Relaxed point defects in MoAlO4 (C2/m)

Each is one defect in a periodic cell, named by the atoms that it adds and removes. Nearby atoms may have rearranged, and its site needn't be the most stable one. Unless it was free, the lattice is the bulk crystal's, which may come from another functional.

One interstitial Al atom (Al17Mo16O64, charge +2, atomic moments summing to 0.9 μB), loosely relaxed in r2SCAN:
97
Lattice="9.091 5.7114 -0.02 -9.091 5.7114 0.02 -0.3376 5.7114 9.0933" pbc="T T T"
Mo -0.009 1.564 0.009
Mo -4.558 4.382 0.042
Mo 4.562 4.427 0.022
Mo -4.852 6.968 0.019
Mo 4.564 7 0.011
Al -2.267 7.137 0.02
Mo 0.316 7.308 0.021
O -1.059 5.848 0.807
O -1.147 8.446 0.857
O -5.549 8.523 0.947
O 3.612 8.567 0.92
O -0.935 11.402 0.894
O -1.108 2.869 0.989
O 3.464 5.701 1.002
O -5.744 5.673 1.061
O -3.264 4.336 1.435
O 1.254 4.327 1.384
O 5.856 7.111 1.387
O -7.821 7.16 1.424
O 1.273 9.928 1.418
O -3.255 9.964 1.419
O -3.274 7.105 1.465
O 1.353 7.161 1.463
Al -2.239 11.418 2.249
Al -2.274 5.684 2.34
Al -6.834 8.557 2.288
Al 2.34 8.598 2.299
Al 6.631 8.564 2.33
Al 2.127 5.682 2.394
Al -2.486 8.573 2.44
Al 2.041 11.42 2.377
O 7.631 7.161 3.147
O -1.452 9.949 3.144
O -1.454 4.255 3.155
O 3.07 4.286 3.172
O -6.029 7.112 3.219
O 3.096 7.111 3.168
O -1.477 7.167 3.181
O 3.067 10.039 3.199
O -3.613 5.7 3.622
O -8.179 8.58 3.561
O 0.945 8.56 3.581
O -3.61 11.407 3.572
O 0.765 5.726 3.665
O -3.789 8.571 3.714
O 5.31 8.568 3.659
O 0.744 11.414 3.66
Mo -0.153 12.987 4.547
Mo -0.161 4.166 4.552
Mo -4.72 7.001 4.587
Mo 4.387 6.998 4.551
Mo -0.169 7.278 4.562
Mo -0.164 9.86 4.555
Mo -4.71 10.127 4.578
Mo 4.378 10.11 4.562
O 3.452 8.55 5.449
O -1.084 11.416 5.419
O -1.093 5.708 5.455
O 3.273 5.715 5.532
O -5.617 8.573 5.474
O 7.83 8.576 5.491
O -1.264 8.58 5.562
O 3.306 11.408 5.571
O 1.121 7.164 5.945
O -7.941 9.948 5.934
O 1.148 9.99 5.94
O 1.156 12.876 5.915
O -3.413 7.115 5.967
O -3.421 10.038 5.989
O 5.672 10.021 5.958
O -3.396 12.82 5.952
Al 2.091 8.593 6.719
Al -2.386 11.415 6.693
Al -2.413 5.711 6.785
Al 1.877 5.677 6.815
Al -6.914 8.568 6.758
Al 6.492 8.592 6.773
Al 1.962 11.43 6.845
Al -2.635 8.569 6.885
O 2.865 7.115 7.65
O -1.639 7.165 7.727
O 2.963 9.95 7.728
O 7.482 9.94 7.679
O -1.618 10.024 7.714
O -6.146 10.06 7.716
O 2.947 12.828 7.709
O -1.598 12.882 7.667
O 0.754 8.575 8.11
O 5.325 11.407 8.125
O 0.871 14.314 8.072
O -3.939 8.586 8.24
O -8.486 11.42 8.213
O 0.676 11.464 8.186
O -3.726 11.541 8.276
O -3.814 14.139 8.326
Mo -0.344 9.848 9.091
Mo -0.316 15.605 9.091

One interstitial Mo atom (Al16Mo17O64, charge +2), loosely relaxed in r2SCAN:
97
Lattice="9.091 5.7114 -0.02 -9.091 5.7114 0.02 -0.3376 5.7114 9.0933" pbc="T T T"
Mo 0.012 1.556 0.008
Mo 0.012 4.142 0.008
O -1.433 8.559 0.762
O 3.606 2.845 0.882
O -0.938 5.728 0.884
O 3.412 5.729 0.938
O 3.656 8.556 0.856
O -0.938 11.388 0.884
O -1.077 2.848 0.998
O -5.678 5.672 0.958
O -3.248 4.293 1.381
O 1.298 4.273 1.391
O -3.34 7.047 1.41
O -7.794 7.128 1.411
O 5.843 7.113 1.36
O -3.341 10.074 1.412
O 1.26 7.229 1.528
O 1.264 9.883 1.529
Al -2.295 5.689 2.207
Al 6.797 5.717 2.187
Al -6.796 8.558 2.247
Al -2.785 8.561 2.243
Al 2.123 5.692 2.337
Mo -0.087 8.556 2.304
Al 2.61 8.56 2.292
Al 6.625 8.558 2.298
Al 2.123 11.426 2.338
O -1.439 7.219 3.023
O -1.441 9.892 3.022
O 3.172 7.049 3.13
O 7.623 7.132 3.131
O 3.172 10.071 3.129
O -1.467 4.271 3.15
O 3.078 4.294 3.161
O -6.012 7.113 3.182
O -3.584 5.727 3.604
O -8.185 8.557 3.564
O 5.316 8.557 3.642
O -3.585 11.386 3.605
O 0.771 5.727 3.662
O -3.826 8.556 3.683
O 0.77 11.388 3.661
O 1.282 8.56 3.805
Mo -0.182 4.142 4.536
Mo -0.183 12.976 4.536
Mo -4.728 6.99 4.588
Mo 4.416 6.989 4.57
Mo -0.087 7.248 4.604
Mo -0.089 9.87 4.607
Mo -4.729 10.116 4.589
Mo 4.416 10.119 4.571
O -1.113 5.733 5.41
O 3.463 8.558 5.441
O -1.114 11.382 5.41
O 3.28 5.711 5.544
O -5.661 8.556 5.462
O -1.242 8.556 5.514
O 7.813 8.558 5.497
O 3.28 11.401 5.544
O -3.412 7.125 5.944
O -7.981 9.965 5.943
O -3.412 9.992 5.944
O 5.697 10.017 5.923
O -3.396 12.811 5.943
O 1.11 12.858 5.924
O 1.131 7.14 6.008
O 1.13 9.975 6.008
Al -2.416 11.385 6.75
Al -2.418 5.728 6.75
Al -6.989 8.558 6.783
Al 2.131 8.558 6.769
Al 6.446 8.557 6.844
Al -2.607 8.559 6.87
Al -7.182 11.386 6.9
Al 1.91 11.439 6.883
O 7.454 9.97 7.616
O -1.638 12.855 7.636
O -1.614 7.143 7.713
O 2.89 7.102 7.694
O -6.185 9.993 7.711
O -1.613 9.968 7.712
O 2.888 10.017 7.694
O 2.908 12.837 7.69
O 0.77 8.558 8.125
O -3.784 11.422 8.091
O 5.306 11.4 8.072
O 0.738 14.269 8.123
O -3.934 8.557 8.192
O 5.124 8.557 8.179
O -8.483 11.371 8.25
O 0.608 11.454 8.231
Mo 4.165 10.121 9.043
Mo 4.221 12.7 9.046
Mo -0.419 12.957 9.026
Mo -0.419 15.585 9.027
Mo -4.868 10.117 9.065
Mo -4.925 12.695 9.064

One interstitial Mo atom (Al16Mo17O64, charge +4), loosely relaxed in r2SCAN:
97
Lattice="9.091 5.7114 -0.02 -9.091 5.7114 0.02 -0.3376 5.7114 9.0933" pbc="T T T"
Mo -0.015 1.555 0.03
Mo -0.01 4.152 0.031
Mo -4.537 7.029 0.011
Mo 2.013 8.579 0.03
Mo -4.424 4.445 0.093
Mo 4.671 6.986 0.064
O -5.429 8.56 0.913
O -0.922 11.445 0.935
O -5.589 5.699 1.025
O -0.909 5.689 0.958
O 3.521 5.722 0.984
O -1.066 8.559 1.016
O -1.069 2.856 1.063
O 3.734 8.573 1.078
O 1.36 4.252 1.349
O -3.205 10.027 1.348
O -3.18 4.294 1.394
O -3.203 7.108 1.356
O 5.905 7.131 1.363
O -7.752 7.157 1.393
O 1.425 7.24 1.385
O 1.405 9.911 1.395
Al 2.206 5.694 2.245
Al -2.244 5.75 2.224
Al -6.758 8.565 2.208
Al -2.224 11.38 2.246
Al -2.435 8.572 2.323
Al 2.136 11.435 2.311
Al 6.668 8.558 2.391
Al 2.243 8.571 2.656
O -1.474 4.269 3.214
O 3.066 4.285 3.17
O -6.037 7.13 3.204
O 3.03 7.073 3.25
O 7.598 7.12 3.171
O -1.475 7.169 3.233
O -1.491 9.971 3.211
O 3.011 10.072 3.271
O -3.63 5.696 3.529
O 0.826 5.73 3.477
O 5.436 5.722 3.495
O -8.26 8.553 3.582
O -3.779 8.567 3.617
O 5.279 8.569 3.622
O 0.701 11.427 3.616
O 0.765 8.607 3.704
Mo -0.086 12.984 4.442
Mo -0.187 4.45 4.542
Mo -4.674 7.009 4.541
Mo -0.146 6.997 4.545
Mo -4.68 10.127 4.54
Mo 4.404 7.004 4.588
Mo 4.41 10.133 4.588
Mo -0.271 9.949 4.674
O -5.585 8.567 5.434
O -1.106 14.214 5.436
O -1.139 8.595 5.511
O 3.456 8.561 5.468
O -1.073 11.417 5.474
O -1.181 5.712 5.582
O -5.74 11.384 5.633
O 3.381 11.461 5.629
O -7.896 10.013 5.81
O 1.21 12.798 5.819
O 1.136 7.141 5.897
O -3.358 7.153 5.9
O -3.35 9.993 5.894
O 1.158 10.001 5.919
O 5.722 9.987 5.882
O -3.357 12.83 5.892
Al -6.986 8.557 6.518
Al 2.114 8.572 6.787
Al 6.49 8.556 6.842
Al -2.471 11.4 6.814
Al -2.509 5.737 6.855
Al -2.635 8.568 6.898
Al -7.153 11.418 6.939
Al 1.923 11.422 6.896
O 2.866 7.094 7.742
O -1.671 9.963 7.736
O 7.304 9.987 7.685
O -1.771 12.838 7.696
O 0.382 14.281 7.65
O -1.69 7.186 7.753
O 2.868 10.04 7.75
O -6.395 9.885 7.862
O 2.699 12.975 7.858
O -3.883 11.388 8.031
O 5.189 11.455 8.002
O 0.711 8.562 8.083
O 5.091 8.557 8.143
O 0.537 5.697 8.169
O -4.013 8.576 8.188
O 0.549 11.437 8.19
Mo -0.41 12.967 9.023
Mo -0.422 15.588 9.024
Mo 4.225 10.091 9.077

One interstitial Mo atom (Al16Mo17O64, charge +6), loosely relaxed in r2SCAN:
97
Lattice="9.091 5.7114 -0.02 -9.091 5.7114 0.02 -0.3376 5.7114 9.0933" pbc="T T T"
Mo -0.021 1.609 0.004
Mo -0.025 4.108 0.008
Mo -4.556 4.172 0.047
Mo 4.533 7.25 0.029
Mo -2.536 8.57 0.005
Mo 0.166 7.03 0.055
Mo 0.142 10.112 0.074
O -5.474 5.698 0.938
O 3.616 5.726 0.921
O -0.935 5.81 0.942
O -1.048 2.856 1.038
O 3.468 2.855 1.007
O -0.943 11.332 0.951
O -0.79 8.567 1.052
O 3.529 8.569 1.067
O 1.288 4.333 1.326
O -7.804 7.089 1.344
O 5.894 7.144 1.346
O -3.194 4.28 1.363
O 1.39 7.149 1.375
O -3.102 7.243 1.396
O -3.104 9.893 1.396
O 1.387 9.986 1.373
Al -6.776 5.747 2.235
Al -2.337 5.7 2.249
Al 2.313 5.676 2.219
Al 6.745 5.726 2.238
Al -6.914 8.569 2.375
Al 2.279 8.569 2.369
Al 6.646 8.567 2.374
Al -2.428 8.568 2.659
O -1.488 4.286 3.188
O 3.023 4.284 3.202
O -6.065 7.14 3.218
O 3.033 7.088 3.189
O 7.598 7.135 3.169
O 3.034 10.05 3.188
O -1.472 7.098 3.269
O -1.474 10.036 3.266
O -3.706 5.742 3.49
O 5.379 5.679 3.473
O 0.752 2.852 3.632
O 0.799 5.677 3.581
O 0.86 8.574 3.556
O 5.281 8.567 3.632
O 0.799 11.46 3.577
O -3.8 8.569 3.751
Mo -0.143 4.413 4.536
Mo 4.37 7.009 4.522
Mo 4.374 10.123 4.517
Mo -0.131 12.739 4.523
Mo -4.725 7.005 4.582
Mo -0.147 7.293 4.598
Mo -0.152 9.861 4.602
Mo -4.729 10.13 4.587
O 3.436 8.567 5.394
O 8.04 8.57 5.374
O -1.096 5.634 5.546
O -5.615 8.566 5.47
O -1.091 11.505 5.543
O -1.195 8.572 5.616
O -5.744 11.434 5.609
O 3.352 11.412 5.585
O 5.769 10.066 5.806
O -3.321 12.782 5.824
O -3.377 7.096 5.94
O 1.135 7.089 5.876
O -7.918 9.962 5.931
O -3.379 10.041 5.942
O 1.143 10.042 5.872
O 1.176 12.879 5.911
Al 6.593 8.568 6.445
Al -6.955 8.566 6.725
Al 2.149 8.568 6.731
Al -2.616 8.569 6.804
Al -7.059 11.379 6.881
Al -2.628 11.448 6.926
Al 6.453 11.401 6.911
Al 2.038 11.465 6.854
O 4.899 8.567 7.634
O 2.733 7.131 7.71
O 2.735 10.005 7.709
O -1.662 7.061 7.793
O -6.241 9.946 7.775
O 7.25 9.873 7.817
O -1.663 10.073 7.791
O 2.849 12.898 7.756
O -1.839 12.979 7.838
O 0.63 8.571 8.023
O -3.847 8.566 8.116
O -8.516 11.35 8.122
O 0.577 11.485 8.097
O 5.085 11.397 8.193
O -4.004 11.451 8.21
O 0.501 14.277 8.208
Mo 4.12 9.886 9.019
Mo -4.968 12.958 9.036

One interstitial Mo atom (Al16Mo17O64, charge +1, atomic moments summing to 0.9 μB), loosely relaxed in r2SCAN:
97
Lattice="9.091 5.7114 -0.02 -9.091 5.7114 0.02 -0.3376 5.7114 9.0933" pbc="T T T"
Mo 0.016 1.545 0.006
Mo 0.016 4.148 0.006
O -1.447 8.558 0.781
O 3.601 2.845 0.883
O -0.94 5.722 0.881
O 3.408 5.729 0.938
O 3.65 8.557 0.862
O -0.94 11.392 0.881
O -1.08 2.846 0.991
O -5.683 5.673 0.958
O -3.251 4.292 1.38
O 1.299 4.265 1.397
O -3.348 7.043 1.412
O -7.793 7.138 1.417
O 5.84 7.112 1.36
O -3.348 10.074 1.412
O 1.263 7.229 1.543
O 1.264 9.884 1.543
Al -2.283 5.689 2.203
Al 6.808 5.715 2.183
Al -2.773 8.559 2.235
Al 2.111 5.692 2.339
Al -6.803 8.557 2.25
Mo -0.091 8.557 2.315
Al 2.595 8.558 2.3
Al 6.632 8.558 2.293
Al 2.112 11.423 2.339
O -1.446 7.221 3.014
O -1.445 9.895 3.014
O -1.467 4.265 3.144
O 3.18 7.044 3.128
O 7.623 7.14 3.125
O 3.179 10.072 3.128
O 3.081 4.294 3.161
O -6.009 7.11 3.181
O -3.58 5.727 3.602
O -8.182 8.557 3.57
O 5.321 8.557 3.641
O -3.579 11.387 3.603
O 0.772 5.719 3.664
O -3.821 8.557 3.677
O 0.772 11.396 3.663
O 1.298 8.557 3.794
Mo -0.188 4.147 4.539
Mo -0.187 12.968 4.539
Mo -4.722 6.991 4.584
Mo 4.42 6.99 4.569
Mo -0.09 7.261 4.599
Mo -0.089 9.854 4.6
Mo -4.722 10.121 4.584
Mo 4.419 10.122 4.569
O -1.117 5.72 5.415
O 3.474 8.557 5.439
O -1.117 11.394 5.415
O 3.283 5.71 5.542
O -5.655 8.557 5.463
O -1.254 8.557 5.513
O 7.807 8.557 5.497
O 3.282 11.404 5.542
O -3.413 7.121 5.944
O -7.977 9.96 5.945
O -3.413 9.994 5.945
O 5.692 10.016 5.926
O -3.399 12.811 5.945
O 1.114 12.865 5.926
O 1.144 7.143 6.004
O 1.144 9.972 6.004
Al -2.407 5.724 6.757
Al -6.989 8.558 6.78
Al 2.128 8.557 6.758
Al -2.407 11.39 6.757
Al 1.899 5.679 6.877
Al -2.604 8.558 6.872
Al 6.45 8.558 6.854
Al 1.9 11.436 6.878
O 7.439 9.967 7.619
O -1.651 12.859 7.639
O 2.893 7.102 7.691
O -1.619 7.152 7.71
O -6.183 9.995 7.708
O -1.618 9.963 7.709
O 2.892 10.015 7.691
O 2.91 12.833 7.688
O 0.775 8.558 8.123
O -3.788 11.421 8.094
O 5.302 11.404 8.074
O 0.757 14.269 8.12
O -3.939 8.557 8.19
O 5.114 8.557 8.179
O -8.479 11.385 8.244
O 0.612 11.443 8.226
Mo 4.162 10.122 9.046
Mo 4.215 12.704 9.05
Mo -0.416 12.977 9.03
Mo -0.415 15.561 9.029
Mo -4.876 10.119 9.069
Mo -4.929 12.7 9.065

One interstitial Mo atom (Al16Mo17O64, charge +5, atomic moments summing to 0.9 μB), loosely relaxed in r2SCAN:
97
Lattice="9.091 5.7114 -0.02 -9.091 5.7114 0.02 -0.3376 5.7114 9.0933" pbc="T T T"
Mo -0.013 1.528 0.032
Mo -0.003 4.111 0.024
Mo -4.543 7.046 0.013
Mo 2.051 8.613 0.031
Mo -4.394 4.452 0.103
Mo 4.688 6.992 0.062
O -5.438 8.566 0.912
O -0.922 11.418 0.943
O -5.575 5.702 1.021
O -0.921 5.713 0.955
O 3.532 5.728 0.98
O -1.072 8.551 1.019
O -1.062 2.843 1.063
O 3.729 8.592 1.076
O 1.346 4.274 1.342
O 1.445 7.256 1.334
O -3.209 10.023 1.349
O -3.165 4.296 1.403
O -3.205 7.111 1.359
O 5.909 7.139 1.367
O -7.753 7.154 1.394
O 1.411 9.918 1.387
Al 2.214 5.701 2.239
Al -2.254 5.759 2.246
Al -6.764 8.567 2.214
Al -2.446 8.573 2.336
Al -2.234 11.376 2.254
Al 2.147 11.443 2.316
Al 6.673 8.557 2.401
Al 2.24 8.584 2.678
O -1.467 4.272 3.216
O 3.06 4.29 3.164
O -6.038 7.133 3.205
O 3.024 7.081 3.241
O 7.602 7.116 3.172
O -1.478 7.173 3.24
O -1.497 9.969 3.219
O 3.008 10.081 3.275
O -3.634 5.696 3.532
O 0.827 5.739 3.474
O 5.431 5.724 3.495
O -8.26 8.549 3.582
O -3.788 8.569 3.62
O 5.28 8.57 3.626
O 0.697 11.421 3.615
O 0.758 8.608 3.699
Mo -0.084 12.98 4.437
Mo -0.18 4.45 4.54
Mo -4.676 7.01 4.544
Mo -0.144 6.998 4.545
Mo -4.689 10.126 4.535
Mo 4.397 7.006 4.585
Mo 4.406 10.133 4.589
Mo -0.275 9.954 4.677
O -5.58 8.57 5.436
O -1.103 14.204 5.44
O -1.132 8.601 5.515
O 3.457 8.561 5.466
O -1.073 11.42 5.481
O -1.172 5.716 5.58
O -5.744 11.384 5.633
O 3.384 11.462 5.635
O -7.9 10.003 5.824
O 1.215 12.787 5.81
O 1.135 7.142 5.898
O -3.355 7.155 5.898
O -3.35 9.992 5.89
O 1.156 9.998 5.921
O 5.725 10.002 5.881
O -3.358 12.828 5.89
Al -6.983 8.54 6.497
Al -2.506 5.742 6.845
Al 2.117 8.571 6.782
Al 6.466 8.57 6.814
Al -2.491 11.392 6.785
Al -2.631 8.569 6.887
Al -7.16 11.422 6.931
Al 1.927 11.415 6.89
O 2.863 7.088 7.742
O -1.665 9.985 7.745
O 7.325 9.978 7.674
O -1.789 12.848 7.705
O 0.417 14.208 7.667
O -1.686 7.186 7.758
O 2.864 10.04 7.752
O -6.402 9.884 7.883
O 2.703 12.983 7.869
O -3.875 11.398 8.033
O 5.202 11.454 8.006
O 0.71 8.545 8.084
O 5.095 8.563 8.14
O 0.529 5.675 8.174
O -4.002 8.587 8.185
O 0.54 11.447 8.191
Mo -0.474 12.911 9.003
Mo -0.443 15.577 9.035
Mo 4.223 10.094 9.077

One interstitial Mo atom (Al16Mo17O64, charge +7, atomic moments summing to 0.9 μB), loosely relaxed in r2SCAN:
97
Lattice="9.091 5.7114 -0.02 -9.091 5.7114 0.02 -0.3376 5.7114 9.0933" pbc="T T T"
Mo -0.02 1.61 0.009
Mo -0.023 4.105 0.012
Mo -4.554 4.279 0.042
Mo 4.534 7.144 0.026
Mo -2.524 8.569 0.007
Mo 0.168 7.026 0.061
Mo 0.154 10.113 0.07
O -5.486 5.695 0.942
O 3.604 5.728 0.925
O -0.929 5.813 0.949
O -1.046 2.856 1.043
O 3.465 2.855 1.024
O 3.589 8.569 1.005
O -0.933 11.326 0.954
O -0.791 8.566 1.054
O 1.289 4.335 1.329
O -7.803 7.087 1.347
O 5.894 7.145 1.346
O -3.195 4.279 1.365
O -3.101 7.237 1.371
O 1.406 7.156 1.367
O -3.102 9.9 1.37
O 1.403 9.979 1.365
Al 6.759 5.724 2.245
Al -6.812 5.747 2.272
Al -2.327 5.7 2.261
Al 2.276 5.677 2.256
Al 2.309 8.569 2.339
Al -6.924 8.569 2.396
Al 6.647 8.567 2.377
Al -2.414 8.567 2.662
O -1.487 4.285 3.191
O 3.022 4.286 3.204
O -6.067 7.138 3.221
O 3.048 7.093 3.171
O 7.601 7.136 3.171
O 3.048 10.045 3.17
O -1.473 7.097 3.267
O -1.474 10.036 3.263
O -3.703 5.745 3.489
O 5.384 5.677 3.471
O 0.746 2.853 3.638
O 0.798 5.681 3.583
O 0.87 8.574 3.552
O 5.286 8.568 3.636
O 0.798 11.456 3.579
O -3.802 8.568 3.738
Mo -0.147 4.413 4.54
Mo 4.372 7.009 4.52
Mo 4.374 10.125 4.517
Mo -0.135 12.74 4.526
Mo -4.721 7.005 4.582
Mo -0.145 7.301 4.595
Mo -0.15 9.854 4.6
Mo -4.722 10.129 4.585
O 3.439 8.567 5.391
O 8.041 8.57 5.379
O -5.612 8.566 5.466
O -1.092 11.502 5.548
O -1.098 5.637 5.553
O -1.2 8.572 5.617
O -5.746 11.435 5.603
O 3.349 11.412 5.581
O 5.769 10.069 5.808
O -3.321 12.779 5.826
O 1.135 7.093 5.877
O -7.919 9.961 5.929
O 1.142 10.037 5.874
O 1.175 12.88 5.91
O -3.384 7.103 5.953
O -3.385 10.033 5.954
Al 6.588 8.568 6.436
Al -6.951 8.566 6.718
Al 2.144 8.568 6.718
Al -2.633 8.568 6.835
Al 2.025 11.464 6.842
Al -7.069 11.381 6.864
Al -2.596 11.445 6.897
Al 6.485 11.405 6.883
O 4.897 8.567 7.634
O 2.739 7.127 7.709
O 2.74 10.009 7.71
O -1.675 7.069 7.803
O -6.246 9.944 7.776
O 7.24 9.874 7.828
O -1.675 10.066 7.802
O 2.845 12.901 7.758
O -1.85 12.977 7.849
O 0.634 8.569 8.03
O 0.571 5.646 8.096
O 0.572 11.483 8.094
O -3.907 8.567 8.163
O -4.002 11.44 8.201
O 5.086 11.406 8.184
O 0.488 14.278 8.207
Mo 4.104 9.849 9.019
Mo -4.986 12.995 9.037

One interstitial O atom (Al16Mo16O65, charge +2), loosely relaxed in r2SCAN:
97
Lattice="9.091 5.7114 -0.02 -9.091 5.7114 0.02 -0.3376 5.7114 9.0933" pbc="T T T"
Mo 0.004 1.556 0.003
Mo 4.476 4.309 0.041
Mo -0.007 7.259 0.011
Mo -0.021 9.865 0.025
O 3.461 2.993 0.828
O 3.576 5.73 0.866
O 8.166 5.726 0.89
O -2.888 6.662 0.948
O 3.585 8.512 0.916
O -1.072 2.857 1.008
O -0.819 5.657 0.965
O -5.605 5.767 1.011
O -1.107 8.578 1.031
O -3.277 4.186 1.324
O 5.846 7.126 1.347
O 1.331 4.287 1.375
O -7.783 7.172 1.4
O 1.329 7.166 1.366
O 1.321 9.995 1.365
O -3.257 10.083 1.391
O -3.731 7.597 1.664
Al 6.826 5.752 2.209
Al 2.217 2.883 2.271
Al -2.137 5.642 2.301
Al 2.067 5.726 2.334
Al 6.637 8.547 2.331
Al 2.246 8.577 2.263
Al 2.073 11.446 2.341
Al -2.423 8.696 2.434
O -1.496 4.213 3.194
O 3.066 4.332 3.158
O 3.054 7.114 3.155
O -6.021 7.16 3.174
O -1.522 7.194 3.159
O 7.6 7.174 3.168
O -1.472 10.05 3.191
O 3.06 10.035 3.152
O -3.63 5.723 3.503
O 5.435 5.738 3.54
O 0.893 8.579 3.531
O 0.716 5.717 3.639
O -8.199 8.583 3.582
O 5.283 8.583 3.631
O 0.754 11.444 3.657
O -3.76 8.638 3.758
Mo -0.176 7.275 4.542
Mo 4.386 10.152 4.523
Mo -0.171 4.163 4.584
Mo -4.711 7.042 4.555
Mo 4.363 7.037 4.556
Mo -0.154 9.886 4.557
Mo -4.726 10.159 4.585
Mo -0.18 12.984 4.564
O -1.104 5.721 5.449
O 3.436 8.59 5.431
O -5.647 8.583 5.477
O -1.245 8.583 5.54
O -1.083 11.437 5.464
O 3.296 11.451 5.517
O 3.286 5.735 5.585
O 7.845 8.58 5.565
O -3.407 7.111 5.945
O 1.13 7.178 5.907
O -3.392 10.03 5.93
O 1.138 10.002 5.914
O 5.665 10.043 5.936
O -3.401 12.864 5.924
O 1.141 12.884 5.924
O -7.944 9.981 5.952
Al 2.097 8.604 6.731
Al -2.436 5.725 6.785
Al -6.998 8.565 6.779
Al -2.569 8.581 6.815
Al 6.484 8.586 6.847
Al -2.424 11.436 6.756
Al 1.886 5.718 6.856
Al 1.93 11.442 6.866
O 2.874 7.139 7.713
O -1.676 7.163 7.729
O -1.669 9.992 7.737
O 2.91 10.033 7.67
O 7.402 10.007 7.729
O 2.889 12.84 7.72
O -6.21 9.964 7.79
O -1.683 12.865 7.753
O -3.931 11.417 7.947
O -3.938 8.551 8.132
O 0.746 8.567 8.068
O 0.703 14.281 8.085
O 0.585 5.714 8.185
O 5.133 8.607 8.196
O 0.585 11.431 8.183
O 5.119 11.457 8.21
Mo -4.93 12.746 9.031
Mo 4.233 12.99 9.044
Mo -0.328 9.859 9.089
Mo -4.882 10.229 9.092

One interstitial O atom (Al16Mo16O65, charge +4), loosely relaxed in r2SCAN:
97
Lattice="9.091 5.7114 -0.02 -9.091 5.7114 0.02 -0.3376 5.7114 9.0933" pbc="T T T"
Mo -0.006 1.558 0.003
Mo -0.018 4.09 0.015
Mo -4.516 4.413 0.02
Mo 4.55 4.382 0.003
Mo -4.534 7.038 0.012
Mo 4.564 7.012 0.01
Mo -0.039 10.005 0.043
O 3.602 2.855 0.9
O -0.963 5.786 0.933
O -0.946 8.582 0.938
O 3.653 8.57 0.905
O -0.967 11.359 0.934
O -1.074 2.836 1.012
O -5.585 5.731 1.009
O 3.491 5.697 0.993
O -3.213 4.298 1.391
O 1.277 4.291 1.36
O -7.805 7.143 1.388
O 5.867 7.126 1.373
O 1.319 7.16 1.376
O 1.329 9.991 1.377
O -3.251 7.077 1.525
O -3.264 10.064 1.524
Al 2.317 8.573 2.191
Al -2.331 5.706 2.289
Al 2.175 5.715 2.285
Al -6.79 8.565 2.261
Al -2.341 11.431 2.298
Al 2.183 11.42 2.274
Al -2.506 8.571 2.362
Al 6.615 8.563 2.354
O -1.457 4.258 3.181
O 3.044 4.29 3.18
O -6.038 7.131 3.198
O -1.425 7.123 3.227
O 3.056 7.123 3.173
O 7.621 7.148 3.158
O -1.436 9.999 3.214
O 3.065 10.018 3.17
O -3.631 5.697 3.602
O 0.809 5.656 3.617
O 0.91 8.592 3.564
O 5.277 8.566 3.639
O -3.648 11.432 3.605
O 0.812 11.475 3.614
O -8.293 8.556 3.667
O -3.771 8.569 3.715
Mo 4.365 10.115 4.545
Mo -0.096 12.815 4.499
Mo -0.153 4.401 4.557
Mo -4.713 7.014 4.574
Mo 4.355 7.014 4.555
Mo -0.148 7.346 4.563
Mo -0.162 9.863 4.575
Mo -4.721 10.119 4.584
O 8.03 8.573 5.371
O -1.1 5.658 5.488
O -5.619 8.565 5.483
O 3.444 8.565 5.485
O -1.074 11.495 5.469
O -1.215 8.587 5.593
O -5.778 11.424 5.606
O 3.329 11.419 5.578
O 5.768 10.014 5.84
O -3.378 7.112 5.945
O 1.114 7.097 5.905
O -3.376 10.024 5.949
O 1.135 10.018 5.908
O -3.32 12.839 5.858
O 1.158 12.88 5.944
O -7.946 9.948 5.959
Al 6.657 8.572 6.624
Al -2.5 5.697 6.812
Al -6.948 8.564 6.793
Al 2.149 8.573 6.815
Al -2.472 11.444 6.781
Al -2.665 8.565 6.883
Al -7.124 11.398 6.913
Al 1.992 11.444 6.864
O 4.784 8.572 7.649
O 7.453 9.951 7.66
O -1.624 12.909 7.68
O 2.883 12.858 7.75
O -1.642 7.123 7.752
O 2.789 7.076 7.77
O -6.213 9.987 7.771
O -1.623 10.031 7.758
O 2.788 10.064 7.776
O 0.689 8.552 8.069
O 5.272 11.395 8.085
O -3.802 11.455 8.094
O -3.938 8.571 8.215
O -8.526 11.359 8.208
O 0.588 11.476 8.173
O 0.583 14.276 8.248
O -3.501 14.275 8.84
Mo -0.326 12.771 9.085
